Relaxed point defects in CuSiGaSe4 (I-4)

Each is one defect in a periodic cell, named by the atoms that it adds and removes. Nearby atoms may have rearranged, and its site needn't be the most stable one. Unless it was free, the lattice is the bulk crystal's, which may come from another functional.

Se in place of one Ga atom (Cu8Ga7Se33Si8, charge +1), relaxed in r2SCAN+rVV10:
56
Lattice="-10.8451 0 0 0 -10.8451 0 -5.4226 -5.4226 10.6243" pbc="T T T"
Cu -10.786 -5.451 0.031
Cu -0.01 -0.016 0.01
Se -1.658 -9.741 1.316
Se -9.113 -6.574 1.306
Se -6.903 -4.118 1.331
Se -3.918 -1.316 1.339
Se -6.912 -9.519 1.354
Se -3.905 -6.78 1.367
Se -1.484 -4.111 1.354
Se -9.339 -1.343 1.356
Se -10.939 -8.073 2.579
Ga -5.435 -2.7 2.636
Ga -5.429 -8.139 2.674
Ga -10.847 -2.72 2.662
Se -12.256 -12.05 3.936
Se -6.843 -12.044 3.936
Se -9.452 -9.625 3.945
Se -4.032 -4.2 3.945
Se -4.033 -9.633 3.973
Se -6.827 -6.628 3.953
Se -9.455 -4.223 3.96
Se -12.353 -6.536 4.078
Cu -2.734 -13.536 5.322
Si -10.875 -10.865 5.326
Si -5.436 -10.854 5.311
Cu -8.161 -8.153 5.307
Si -5.425 -5.413 5.309
Cu -8.104 -2.734 5.313
Cu -13.58 -8.129 5.365
Si -10.842 -5.366 5.378
Se -9.591 -12.227 6.639
Se -4.23 -12.237 6.688
Se -6.66 -9.463 6.664
Se -12.045 -9.447 6.679
Se -9.646 -6.816 6.687
Se -4.223 -6.793 6.698
Se -12.082 -3.98 6.706
Se -6.628 -4.033 6.684
Ga -13.558 -10.85 7.961
Ga -8.122 -10.858 8.01
Ga -13.579 -5.399 8.008
Ga -8.123 -5.438 7.968
Se -9.576 -14.788 9.206
Se -12.101 -12.351 9.196
Se -14.97 -9.342 9.227
Se -12.169 -6.93 9.247
Se -6.716 -6.947 9.238
Se -14.968 -14.727 9.295
Se -6.732 -12.383 9.305
Se -9.532 -9.337 9.252
Si -8.185 -13.616 10.598
Si -13.486 -13.526 10.59
Cu -10.807 -10.868 10.619
Si -13.562 -8.151 10.6
Si -8.12 -8.143 10.611
Cu -10.863 -5.439 10.619

Cu in place of one Se atom (Cu9Ga8Se31Si8, charge +1), relaxed in r2SCAN+rVV10:
56
Lattice="-10.8451 0 0 0 -10.8451 0 -5.4226 -5.4226 10.6243" pbc="T T T"
Cu -0.051 -10.823 0.014
Cu -5.455 -5.423 0.026
Si -2.751 -2.721 0.024
Cu -5.5 -10.839 0.102
Si -2.682 -8.141 0.066
Se -9.365 -6.716 1.328
Se -1.448 -9.517 1.449
Se -3.957 -6.749 1.384
Se -6.959 -4.081 1.367
Se -1.526 -4.138 1.361
Se -9.409 -1.313 1.371
Se -3.941 -1.303 1.406
Se -7.067 -9.518 1.492
Ga -5.507 -2.655 2.648
Ga -5.433 -8.13 2.696
Ga -10.891 -2.75 2.659
Ga -10.578 -8.285 2.778
Cu -8.935 -10.005 3.55
Se -12.197 -12.018 3.917
Se -12.129 -6.74 3.895
Se -6.849 -6.586 3.907
Se -9.45 -4.21 3.948
Se -6.941 -11.997 4.019
Se -4.05 -9.632 3.973
Se -4.092 -4.132 3.968
Si -10.639 -10.777 5.122
Cu -13.541 -13.506 5.301
Si -5.454 -10.804 5.341
Cu -13.519 -8.119 5.311
Cu -8.113 -8.058 5.297
Si -10.855 -5.435 5.285
Si -5.448 -5.4 5.329
Cu -8.174 -2.755 5.396
Se -9.661 -12.222 6.647
Se -11.944 -9.444 6.557
Se -6.752 -9.442 6.648
Se -4.202 -6.814 6.643
Se -12.067 -4.033 6.641
Se -4.213 -12.196 6.682
Se -9.658 -6.829 6.666
Se -6.664 -4.048 6.724
Ga -13.452 -10.826 7.903
Ga -8.196 -10.87 8.018
Ga -13.582 -5.402 7.959
Ga -8.171 -5.447 8.024
Se -14.993 -14.756 9.249
Se -14.911 -9.336 9.215
Se -12.131 -12.38 9.259
Se -6.754 -12.348 9.273
Se -9.586 -9.332 9.275
Se -12.166 -6.88 9.271
Se -6.758 -6.946 9.293
Se -9.549 -14.783 9.351
Si -13.604 -13.527 10.604
Cu -5.419 -10.802 10.588
Si -13.561 -8.103 10.611

Cu in place of one Se atom (Cu9Ga8Se31Si8, charge -1), relaxed in r2SCAN+rVV10:
56
Lattice="-10.8451 0 0 0 -10.8451 0 -5.4226 -5.4226 10.6243" pbc="T T T"
Cu -0.069 -10.8 0.047
Cu -5.454 -10.84 0.051
Si -2.584 -8.169 0.101
Se -9.315 -6.627 1.236
Se -3.93 -6.748 1.335
Se -6.94 -4.079 1.335
Se -1.506 -4.134 1.311
Se -6.987 -9.495 1.362
Se -9.409 -1.308 1.385
Se -3.924 -1.316 1.374
Se -1.317 -9.401 1.528
Ga -5.424 -8.128 2.621
Ga -5.476 -2.679 2.646
Ga -10.927 -2.733 2.665
Ga -10.246 -8.15 3.017
Cu -9.066 -10.09 3.832
Se -4.062 -9.626 3.944
Se -12.142 -6.668 3.871
Se -6.824 -6.59 3.864
Se -4.066 -4.184 3.942
Se -12.273 -12.123 3.984
Se -6.931 -12.026 3.965
Se -9.479 -4.192 3.957
Cu -8.393 -8.043 5.021
Si -10.574 -11.056 5.2
Si -5.503 -10.787 5.289
Cu -13.446 -8.148 5.282
Si -10.92 -5.399 5.284
Si -5.426 -5.45 5.285
Cu -8.179 -13.578 5.389
Cu -2.799 -13.551 5.354
Se -11.915 -9.559 6.513
Se -6.948 -9.438 6.462
Se -4.185 -6.865 6.608
Se -9.674 -6.795 6.637
Se -4.283 -12.148 6.683
Se -6.631 -4.075 6.663
Se -12.113 -4.03 6.685
Se -9.696 -12.454 6.862
Ga -13.461 -10.795 7.873
Ga -8.21 -10.937 7.963
Ga -13.609 -5.433 7.96
Ga -8.146 -5.446 7.976
Se -14.985 -14.764 9.247
Se -12.148 -12.362 9.202
Se -14.909 -9.281 9.166
Se -9.558 -9.337 9.23
Se -6.72 -12.338 9.259
Se -12.168 -6.891 9.262
Se -6.739 -6.926 9.278
Se -9.457 -14.805 9.375
Cu -5.407 -10.765 10.521
Si -13.591 -13.487 10.583
Cu -10.868 -10.853 10.604
Si -13.574 -8.096 10.608
Si -8.159 -8.145 10.612

Cu in place of one Se atom (Cu9Ga8Se31Si8, charge -3), loosely relaxed in r2SCAN+rVV10:
56
Lattice="-10.8451 0 0 0 -10.8451 0 -5.4226 -5.4226 10.6243" pbc="T T T"
Cu -0.067 -10.789 0.035
Cu -5.378 -0.037 0.012
Si -2.584 -8.201 0.055
Si -8.114 -2.748 0.061
Se -3.947 -6.77 1.249
Se -6.924 -9.495 1.254
Se -9.301 -6.656 1.263
Se -1.505 -4.109 1.276
Se -3.882 -1.342 1.349
Se -6.857 -3.997 1.419
Se -9.43 -1.319 1.367
Se -1.32 -9.388 1.508
Ga -5.436 -8.121 2.576
Ga -10.951 -2.713 2.658
Ga -10.181 -8.168 3.102
Ga -5.366 -2.561 3.177
Se -4.123 -9.615 3.942
Se -12.103 -6.731 3.898
Se -6.771 -6.577 3.873
Se -3.761 -4.538 3.919
Se -12.364 -12.187 4.009
Se -7.329 -11.593 3.987
Se -9.497 -4.161 3.966
Cu -9.15 -10.01 4.051
Cu -8.164 -8.035 5.146
Si -10.771 -10.974 5.225
Si -5.28 -5.483 5.247
Si -5.657 -10.724 5.265
Cu -13.527 -8.14 5.293
Si -10.903 -5.408 5.296
Cu -2.839 -2.839 5.349
Cu -8.182 -13.452 5.351
Se -6.601 -4.05 6.524
Se -4.366 -12.176 6.557
Se -12.072 -9.553 6.591
Se -9.631 -6.805 6.62
Se -6.781 -9.343 6.72
Se -4.206 -6.901 6.706
Se -12.081 -4.062 6.735
Se -9.734 -12.371 6.849
Ga -13.634 -10.824 7.88
Ga -8.07 -5.427 7.9
Ga -8.222 -10.887 7.957
Ga -13.589 -5.469 7.996
Se -14.982 -14.761 9.229
Se -12.209 -12.319 9.172
Se -6.738 -12.338 9.23
Se -14.959 -9.284 9.233
Se -9.557 -9.322 9.239
Se -6.692 -6.902 9.228
Se -9.426 -14.828 9.289
Se -12.18 -6.926 9.295
Si -13.585 -13.487 10.569
Cu -10.929 -10.808 10.608
Cu -5.417 -10.822 10.55
Si -8.157 -8.075 10.594

Cu in place of one Ga atom (Cu9Ga7Se32Si8, charge -2), relaxed in r2SCAN+rVV10:
56
Lattice="-10.8451 0 0 0 -10.8451 0 -5.4226 -5.4226 10.6243" pbc="T T T"
Cu -5.41 -10.829 0
Cu -0.04 -10.819 0.018
Si -2.673 -8.217 0.037
Si -8.17 -8.062 0.024
Cu -10.81 -5.442 0.017
Cu -5.427 -5.446 0.006
Se -6.918 -9.506 1.337
Se -3.924 -6.769 1.342
Se -1.485 -4.11 1.348
Se -9.364 -1.325 1.342
Se -1.486 -9.511 1.396
Se -9.348 -6.761 1.378
Se -6.922 -4.108 1.359
Se -3.923 -1.321 1.358
Ga -5.429 -8.133 2.645
Cu -10.839 -8.124 2.664
Ga -10.853 -2.713 2.672
Ga -5.43 -2.711 2.661
Se -6.836 -12.046 3.935
Se -9.468 -9.624 3.926
Se -12.233 -6.637 3.919
Se -4.027 -4.215 3.947
Se -12.232 -12.053 3.958
Se -4.032 -9.622 3.963
Se -6.834 -6.644 3.955
Se -9.471 -4.207 3.967
Cu -8.153 -13.542 5.329
Si -10.776 -10.812 5.272
Si -5.43 -10.842 5.306
Cu -8.163 -8.174 5.325
Cu -13.532 -8.096 5.315
Si -10.924 -5.456 5.272
Si -5.427 -5.432 5.304
Cu -13.538 -2.723 5.33
Se -12.054 -9.46 6.65
Se -9.65 -12.245 6.698
Se -4.206 -12.236 6.664
Se -6.636 -9.472 6.688
Se -9.637 -6.803 6.651
Se -4.214 -6.807 6.683
Se -12.049 -4.031 6.701
Se -6.641 -4.036 6.659
Ga -8.136 -10.881 7.984
Ga -13.534 -10.839 7.956
Ga -13.569 -5.399 7.982
Ga -8.165 -5.424 7.96
Se -9.542 -14.75 9.23
Se -12.155 -12.351 9.232
Se -14.951 -9.337 9.236
Se -6.754 -6.926 9.249
Se -14.957 -14.76 9.27
Se -6.745 -12.352 9.287
Se -9.536 -9.349 9.259
Se -12.166 -6.916 9.266
Si -13.564 -8.137 10.618
Si -8.133 -8.14 10.62

Cu in place of one Ga atom (Cu9Ga7Se32Si8, charge -1, atomic moments summing to 0.8 μB), relaxed in r2SCAN+rVV10:
56
Lattice="-10.8451 0 0 0 -10.8451 0 -5.4226 -5.4226 10.6243" pbc="T T T"
Cu -5.415 -10.831 0.002
Cu -0.047 -10.806 0.03
Si -2.682 -8.192 0.028
Si -8.171 -8.085 0.035
Cu -10.806 -5.437 0.01
Cu -5.425 -5.439 0.002
Se -6.924 -9.519 1.348
Se -3.923 -6.763 1.345
Se -1.485 -4.107 1.346
Se -9.364 -1.321 1.345
Se -1.494 -9.506 1.409
Se -9.371 -6.76 1.381
Se -6.923 -4.11 1.357
Se -3.921 -1.315 1.357
Ga -5.429 -8.137 2.643
Cu -10.84 -8.147 2.698
Ga -10.851 -2.715 2.671
Ga -5.43 -2.711 2.655
Se -12.239 -12.056 3.949
Se -6.832 -12.053 3.939
Se -9.458 -9.634 3.944
Se -12.245 -6.631 3.906
Se -6.833 -6.636 3.937
Se -4.026 -4.209 3.942
Se -4.026 -9.624 3.954
Se -9.457 -4.209 3.957
Cu -8.154 -13.544 5.333
Si -10.794 -10.833 5.281
Si -5.423 -10.848 5.301
Cu -8.152 -8.157 5.318
Cu -13.525 -8.099 5.309
Si -10.898 -5.451 5.267
Si -5.43 -5.424 5.294
Cu -13.546 -2.719 5.328
Se -9.654 -12.25 6.702
Se -4.209 -12.237 6.669
Se -12.054 -9.468 6.654
Se -6.643 -9.473 6.672
Se -9.641 -6.806 6.657
Se -4.205 -6.805 6.662
Se -12.052 -4.037 6.68
Se -6.635 -4.033 6.662
Ga -8.141 -10.875 7.982
Ga -13.54 -10.849 7.966
Ga -13.562 -5.405 7.977
Ga -8.158 -5.418 7.958
Se -9.537 -14.755 9.241
Se -14.951 -9.337 9.245
Se -14.956 -14.762 9.266
Se -12.163 -12.358 9.255
Se -6.742 -12.35 9.277
Se -9.536 -9.342 9.254
Se -12.161 -6.918 9.262
Se -6.744 -6.906 9.268
Si -13.557 -8.132 10.62
Si -8.135 -8.137 10.623

Cu in place of one Si atom (Cu9Ga8Se32Si7, charge -3), relaxed in r2SCAN+rVV10:
56
Lattice="-10.8451 0 0 0 -10.8451 0 -5.4226 -5.4226 10.6243" pbc="T T T"
Cu -10.84 -10.843 0.048
Cu -5.413 -10.843 0.01
Si -2.667 -8.144 0.015
Cu -10.845 -5.421 0.014
Si -8.183 -2.699 0.022
Se -6.902 -9.499 1.324
Se -3.935 -6.754 1.345
Se -9.322 -6.714 1.326
Se -6.909 -4.095 1.346
Se -1.523 -4.139 1.332
Se -3.935 -1.348 1.325
Se -1.466 -9.496 1.408
Se -9.378 -1.349 1.416
Ga -10.694 -8.176 2.739
Ga -5.431 -8.137 2.67
Ga -10.999 -2.678 2.745
Ga -5.419 -2.711 2.669
Se -12.341 -12.058 3.898
Se -6.825 -12.058 3.942
Se -9.366 -9.639 3.909
Se -12.218 -6.648 3.934
Se -9.476 -4.197 3.942
Se -4.025 -9.625 3.953
Se -6.826 -6.622 3.951
Se -4.031 -4.223 3.963
Cu -2.705 -13.537 5.287
Cu -10.866 -10.847 5.299
Si -5.424 -10.846 5.315
Cu -8.151 -8.158 5.285
Si -10.846 -5.426 5.297
Si -5.428 -5.426 5.313
Cu -8.17 -13.537 5.354
Cu -13.52 -8.151 5.354
Se -9.637 -12.302 6.711
Se -4.198 -12.212 6.678
Se -6.643 -9.477 6.673
Se -12.056 -9.383 6.724
Se -9.618 -6.81 6.669
Se -4.206 -6.814 6.658
Se -12.07 -4.04 6.664
Se -6.641 -4.033 6.652
Ga -8.175 -10.98 7.889
Ga -13.524 -10.705 7.894
Ga -13.556 -5.433 7.965
Ga -8.142 -5.411 7.966
Se -12.185 -12.317 9.209
Se -9.515 -9.363 9.202
Se -14.952 -14.776 9.264
Se -9.514 -14.77 9.286
Se -6.706 -12.354 9.287
Se -14.995 -9.318 9.288
Se -12.188 -6.907 9.303
Se -6.749 -6.906 9.276
Si -13.544 -13.516 10.594
Cu -10.845 -10.846 10.595
Si -8.149 -8.178 10.597

Cu in place of one Si atom (Cu9Ga8Se32Si7, charge -2, atomic moments summing to 0.8 μB), relaxed in r2SCAN+rVV10:
56
Lattice="-10.8451 0 0 0 -10.8451 0 -5.4226 -5.4226 10.6243" pbc="T T T"
Cu -10.841 -10.842 0.035
Si -2.68 -8.138 0.008
Cu -10.844 -5.42 0.048
Si -8.171 -2.703 0.009
Se -6.896 -9.51 1.327
Se -3.932 -6.746 1.347
Se -6.913 -4.098 1.348
Se -3.935 -1.336 1.334
Se -1.486 -9.512 1.387
Se -9.328 -6.735 1.357
Se -1.519 -4.118 1.36
Se -9.359 -1.334 1.392
Ga -10.739 -8.195 2.716
Ga -5.431 -8.132 2.66
Ga -10.96 -2.654 2.716
Ga -5.422 -2.711 2.661
Se -6.822 -12.064 3.942
Se -12.334 -11.995 3.854
Se -9.37 -9.686 3.87
Se -12.217 -6.662 3.939
Se -9.482 -4.176 3.947
Se -4.034 -9.617 3.953
Se -6.832 -6.628 3.955
Se -4.027 -4.213 3.967
Cu -13.521 -13.497 5.253
Cu -10.84 -10.861 5.303
Si -5.426 -10.846 5.312
Cu -8.17 -8.183 5.263
Si -10.849 -5.422 5.293
Si -5.425 -5.427 5.327
Cu -8.147 -13.539 5.359
Cu -13.537 -8.154 5.36
Se -9.591 -12.282 6.725
Se -4.198 -12.218 6.671
Se -6.65 -9.475 6.668
Se -12.096 -9.426 6.72
Se -9.626 -6.815 6.658
Se -4.206 -6.815 6.67
Se -12.069 -4.028 6.653
Se -6.637 -4.036 6.667
Ga -8.151 -10.949 7.939
Ga -13.55 -10.738 7.938
Ga -13.556 -5.422 7.967
Ga -8.143 -5.422 7.97
Se -12.188 -12.324 9.226
Se -9.518 -9.358 9.22
Se -14.954 -14.768 9.263
Se -9.521 -14.767 9.272
Se -6.696 -12.347 9.302
Se -15.004 -9.329 9.297
Se -12.179 -6.917 9.279
Se -6.745 -6.914 9.273
Si -13.548 -13.529 10.607
Cu -10.848 -10.846 10.601
Si -8.145 -8.165 10.607
Cu -10.837 -5.426 10.621

Ga in place of one Se atom (Cu8Ga9Se31Si8, charge +3), loosely relaxed in r2SCAN+rVV10:
56
Lattice="-10.8451 0 0 0 -10.8451 0 -5.4226 -5.4226 10.6243" pbc="T T T"
Cu -0.041 -10.807 0.002
Cu -5.458 -5.387 0.009
Si -8.167 -2.679 0.022
Cu -5.453 -0.06 0.024
Cu -10.855 -5.534 0.15
Se -1.498 -9.452 1.349
Se -3.943 -6.762 1.296
Se -6.927 -9.548 1.408
Se -9.15 -6.716 1.435
Se -6.942 -4.065 1.377
Se -1.536 -4.108 1.378
Se -9.413 -1.262 1.407
Se -3.883 -1.288 1.363
Ga -11.325 -7.404 2.013
Ga -5.412 -2.688 2.586
Ga -5.357 -8.136 2.679
Ga -10.87 -2.739 2.668
Ga -8.553 -10.03 3.717
Se -12.245 -12.032 3.93
Se -6.789 -6.596 3.878
Se -9.444 -4.235 3.911
Se -6.821 -12.077 4.043
Se -3.999 -9.67 3.956
Se -12.356 -6.584 3.982
Se -4.052 -4.154 3.952
Cu -13.557 -13.547 5.331
Cu -8.008 -8.073 5.27
Si -10.856 -5.417 5.27
Si -5.407 -5.415 5.328
Cu -8.156 -2.789 5.339
Si -10.842 -10.995 5.385
Si -5.377 -10.832 5.361
Cu -13.546 -8.195 5.351
Se -6.717 -9.474 6.644
Se -9.647 -6.89 6.574
Se -9.605 -12.336 6.728
Se -4.183 -12.22 6.72
Se -11.978 -9.465 6.656
Se -4.199 -6.836 6.665
Se -6.65 -4.07 6.695
Se -12.041 -4.031 6.667
Ga -8.16 -5.502 7.939
Ga -8.173 -10.857 8.042
Ga -13.527 -10.823 8.023
Ga -13.574 -5.413 7.954
Se -14.99 -14.751 9.235
Se -9.618 -14.841 9.204
Se -9.571 -9.312 9.249
Se -12.121 -12.371 9.266
Se -6.752 -12.379 9.267
Se -14.999 -9.368 9.324
Se -12.199 -6.93 9.26
Se -6.723 -6.928 9.262
Si -8.222 -13.622 10.544
Si -13.564 -13.581 10.574
Si -8.135 -8.131 10.6

Ga in place of one Se atom (Cu8Ga9Se31Si8, charge -1), loosely relaxed in r2SCAN+rVV10:
56
Lattice="-10.8451 0 0 0 -10.8451 0 -5.4226 -5.4226 10.6243" pbc="T T T"
Cu -5.475 -10.824 0.04
Cu -0.04 -10.828 -0.001
Si -8.131 -2.69 0.01
Se -1.544 -9.522 1.335
Se -3.962 -6.768 1.322
Se -9.39 -6.686 1.259
Se -1.529 -4.128 1.3
Se -6.993 -9.49 1.369
Se -6.923 -4.081 1.371
Se -9.4 -1.313 1.37
Se -3.949 -1.313 1.354
Ga -10.901 -2.753 2.639
Ga -10.7 -8.293 2.686
Ga -5.449 -8.131 2.658
Ga -5.45 -2.677 2.686
Se -12.262 -12.121 3.933
Se -12.228 -6.652 3.854
Se -6.781 -6.547 3.922
Se -9.462 -4.218 3.928
Se -4 -4.172 3.932
Se -6.885 -12.009 3.978
Se -4.056 -9.631 3.952
Ga -9.094 -9.49 4.109
Si -10.722 -10.932 5.211
Si -10.868 -5.477 5.239
Cu -8.175 -13.559 5.347
Si -5.429 -10.836 5.34
Cu -13.519 -8.12 5.287
Si -5.375 -5.39 5.289
Cu -13.527 -2.738 5.349
Cu -7.831 -8.054 5.425
Se -12.022 -9.508 6.573
Se -9.594 -6.87 6.587
Se -4.19 -6.813 6.643
Se -4.197 -12.249 6.666
Se -12.033 -4.089 6.662
Se -6.636 -4.043 6.655
Se -9.684 -12.347 6.764
Se -6.531 -9.491 6.831
Ga -13.528 -10.811 7.919
Ga -8.168 -5.439 7.932
Ga -8.184 -10.899 7.953
Ga -13.561 -5.429 7.97
Se -14.97 -14.771 9.237
Se -9.589 -14.805 9.24
Se -6.777 -12.371 9.246
Se -12.169 -12.349 9.22
Se -14.928 -9.289 9.231
Se -9.57 -9.347 9.225
Se -12.157 -6.915 9.27
Se -6.772 -6.922 9.251
Cu -5.451 -10.816 10.538
Si -8.167 -13.604 10.599
Si -13.603 -13.497 10.593
Cu -10.88 -10.844 10.613
Si -8.179 -8.137 10.599

Ga in place of one Se atom (Cu8Ga9Se31Si8, charge -3), loosely relaxed in r2SCAN+rVV10:
56
Lattice="-10.8451 0 0 0 -10.8451 0 -5.4226 -5.4226 10.6243" pbc="T T T"
Cu -5.501 -5.369 0.007
Cu -5.392 -0.013 0.023
Si -8.099 -2.771 0.063
Se -6.92 -9.468 1.289
Se -1.522 -9.503 1.342
Se -9.339 -6.719 1.285
Se -3.963 -6.728 1.301
Se -1.512 -4.09 1.29
Se -9.421 -1.339 1.317
Se -3.885 -1.333 1.333
Se -6.838 -3.991 1.453
Ga -10.487 -8.469 2.646
Ga -5.457 -8.091 2.641
Ga -10.92 -2.709 2.657
Ga -5.362 -2.473 3.171
Se -7.453 -11.593 3.937
Se -4.143 -9.655 3.928
Se -12.077 -6.841 3.887
Se -3.777 -4.45 3.903
Se -9.488 -4.199 3.935
Se -12.281 -12.111 4.001
Se -6.778 -6.575 3.98
Ga -9.088 -9.626 4.242
Si -5.652 -10.855 5.22
Cu -8.224 -13.471 5.317
Si -10.766 -10.903 5.319
Cu -2.725 -8.167 5.281
Si -10.852 -5.506 5.255
Si -5.272 -5.419 5.256
Cu -2.747 -2.805 5.323
Cu -7.928 -8.049 5.462
Se -6.608 -3.995 6.538
Se -4.307 -12.251 6.552
Se -12.117 -9.528 6.648
Se -4.197 -6.862 6.694
Se -9.563 -6.796 6.666
Se -12.039 -4.118 6.665
Se -9.707 -12.328 6.843
Se -6.532 -9.456 6.839
Ga -13.666 -10.854 7.892
Ga -8.108 -5.346 7.914
Ga -8.168 -10.854 7.958
Ga -13.544 -5.478 7.979
Se -14.949 -14.771 9.214
Se -9.551 -14.758 9.237
Se -12.197 -12.309 9.188
Se -9.546 -9.331 9.236
Se -6.724 -6.895 9.176
Se -6.762 -12.349 9.259
Se -14.959 -9.315 9.261
Se -12.162 -6.935 9.304
Cu -5.47 -16.238 10.596
Si -8.153 -13.576 10.616
Si -13.569 -13.497 10.563
Cu -5.434 -10.841 10.594
Si -8.152 -8.07 10.579

Ga in place of one Se atom (Cu8Ga9Se31Si8, charge +2, atomic moments summing to 0.7 μB), relaxed in r2SCAN+rVV10:
56
Lattice="-10.8451 0 0 0 -10.8451 0 -5.4226 -5.4226 10.6243" pbc="T T T"
Cu -0.03 -10.817 0.006
Cu -5.458 -5.4 0.005
Si -8.175 -2.698 0.015
Cu -5.464 -0.066 0.017
Cu -10.849 -5.546 0.144
Se -3.943 -6.779 1.293
Se -6.932 -9.554 1.379
Se -1.491 -9.459 1.353
Se -9.139 -6.727 1.423
Se -6.935 -4.071 1.372
Se -1.537 -4.118 1.367
Se -9.402 -1.291 1.392
Se -3.9 -1.299 1.358
Ga -11.323 -7.397 1.987
Ga -5.445 -2.663 2.614
Ga -5.383 -8.154 2.658
Ga -10.881 -2.735 2.663
Se -12.244 -12.065 3.937
Se -6.76 -6.564 3.873
Se -9.443 -4.232 3.912
Se -4.05 -4.129 3.946
Se -6.874 -12.044 4.034
Ga -8.67 -9.824 3.96
Se -4.02 -9.675 3.951
Se -12.34 -6.597 3.979
Cu -13.541 -13.549 5.341
Si -10.758 -10.938 5.288
Cu -13.551 -8.209 5.346
Si -10.846 -5.421 5.266
Si -5.388 -5.393 5.315
Si -5.394 -10.852 5.351
Cu -7.912 -7.973 5.365
Cu -8.173 -2.774 5.37
Se -11.988 -9.485 6.635
Se -9.649 -6.889 6.594
Se -4.195 -6.83 6.648
Se -9.643 -12.339 6.746
Se -4.201 -12.24 6.712
Se -6.676 -9.485 6.688
Se -6.643 -4.065 6.689
Se -12.037 -4.049 6.669
Ga -8.149 -5.497 7.937
Ga -8.191 -10.886 8.013
Ga -13.516 -10.829 7.969
Ga -13.565 -5.431 7.955
Se -9.611 -14.86 9.204
Se -14.979 -14.762 9.232
Se -12.125 -12.369 9.245
Se -9.57 -9.327 9.24
Se -6.763 -12.388 9.267
Se -14.986 -9.397 9.315
Se -12.202 -6.954 9.252
Se -6.731 -6.933 9.269
Si -8.224 -13.639 10.542
Si -13.539 -13.592 10.563
Si -8.15 -8.143 10.6

Ga in place of one Cu atom (Cu7Ga9Se32Si8, charge +2), relaxed in r2SCAN+rVV10:
56
Lattice="-10.8451 0 0 0 -10.8451 0 -5.4226 -5.4226 10.6243" pbc="T T T"
Ga -10.846 -10.844 0.016
Cu -5.416 -10.844 0.022
Si -8.103 -8.106 0.047
Cu -5.419 -5.423 0.018
Si -2.739 -2.745 0.046
Se -6.922 -9.539 1.373
Se -1.5 -9.492 1.385
Se -3.911 -6.759 1.368
Se -9.346 -6.72 1.361
Se -6.928 -4.092 1.37
Se -1.488 -4.13 1.361
Se -9.341 -1.355 1.382
Se -3.914 -1.313 1.369
Ga -10.77 -8.098 2.739
Ga -5.434 -8.138 2.682
Ga -10.922 -2.75 2.741
Ga -5.412 -2.71 2.68
Se -12.275 -12.023 3.948
Se -6.822 -12.049 3.94
Se -12.252 -6.631 3.941
Se -6.84 -6.613 3.925
Se -4.009 -4.225 3.935
Se -9.418 -9.66 3.96
Se -4.023 -9.631 3.952
Se -9.439 -4.205 3.957
Cu -8.132 -13.539 5.329
Si -10.845 -10.846 5.324
Si -5.423 -10.844 5.308
Cu -13.545 -8.144 5.327
Cu -8.119 -8.126 5.318
Si -10.846 -5.423 5.308
Si -5.422 -5.424 5.284
Cu -2.721 -2.712 5.316
Se -9.644 -12.247 6.684
Se -4.207 -12.237 6.673
Se -6.634 -9.453 6.671
Se -12.037 -9.442 6.682
Se -9.622 -6.816 6.672
Se -4.233 -6.842 6.658
Se -12.065 -4.029 6.669
Se -6.604 -4.005 6.656
Ga -13.555 -10.838 7.947
Ga -8.138 -10.847 7.949
Ga -13.525 -5.5 7.893
Ga -8.168 -5.34 7.892
Se -14.944 -14.77 9.231
Se -9.569 -14.758 9.241
Se -6.73 -12.346 9.245
Se -14.968 -9.335 9.234
Se -9.525 -9.327 9.247
Se -6.758 -6.911 9.235
Se -12.172 -12.354 9.256
Se -12.132 -6.92 9.257
Si -8.171 -13.522 10.559
Cu -16.261 -10.847 10.615
Si -13.522 -8.172 10.562

Ga in place of one Si atom (Cu8Ga9Se32Si7, charge -3), relaxed in r2SCAN+rVV10:
56
Lattice="-10.8451 0 0 0 -10.8451 0 -5.4226 -5.4226 10.6243" pbc="T T T"
Si -2.695 -8.202 0.008
Si -8.166 -2.874 0.02
Cu -10.82 -0.06 0.023
Cu -5.352 -0.027 0.019
Se -6.866 -9.51 1.335
Se -9.285 -6.688 1.341
Se -7.183 -4.466 1.278
Se -1.474 -4.093 1.331
Se -3.608 -1.105 1.297
Se -1.539 -9.634 1.375
Se -3.913 -6.785 1.354
Se -9.329 -1.411 1.38
Ga -5.644 -2.522 2.2
Ga -10.851 -8.127 2.568
Ga -5.414 -8.141 2.701
Ga -10.889 -2.717 2.712
Se -12.297 -12.11 3.943
Se -9.411 -9.572 3.861
Se -4.156 -4.105 3.868
Se -6.883 -11.967 4.048
Se -4.055 -9.631 4.024
Se -12.262 -6.604 3.955
Se -6.804 -6.644 3.99
Se -9.463 -4.194 4.02
Ga -10.817 -10.815 5.313
Cu -8.156 -8.159 5.323
Si -10.882 -5.435 5.326
Si -5.362 -5.357 5.256
Cu -2.761 -2.765 5.301
Cu -8.137 -13.508 5.395
Si -5.514 -10.836 5.367
Cu -13.551 -8.106 5.352
Se -4.213 -12.22 6.677
Se -9.633 -6.812 6.687
Se -4.214 -6.778 6.667
Se -12.088 -4.045 6.702
Se -6.621 -4.034 6.66
Se -9.607 -12.256 6.798
Se -12.092 -9.38 6.75
Se -6.656 -9.4 6.766
Ga -13.561 -10.811 7.938
Ga -8.139 -10.856 8.02
Ga -13.539 -5.47 8.026
Ga -8.103 -5.425 7.952
Se -9.524 -14.77 9.216
Se -12.151 -12.387 9.169
Se -15.022 -9.324 9.172
Se -6.646 -6.943 9.152
Se -14.936 -14.782 9.309
Se -6.714 -12.363 9.315
Se -9.498 -9.317 9.339
Se -12.162 -6.96 9.372
Si -13.518 -13.519 10.618
Cu -10.851 -10.894 10.603
Cu -16.238 -10.828 10.611
Si -8.044 -8.035 10.614
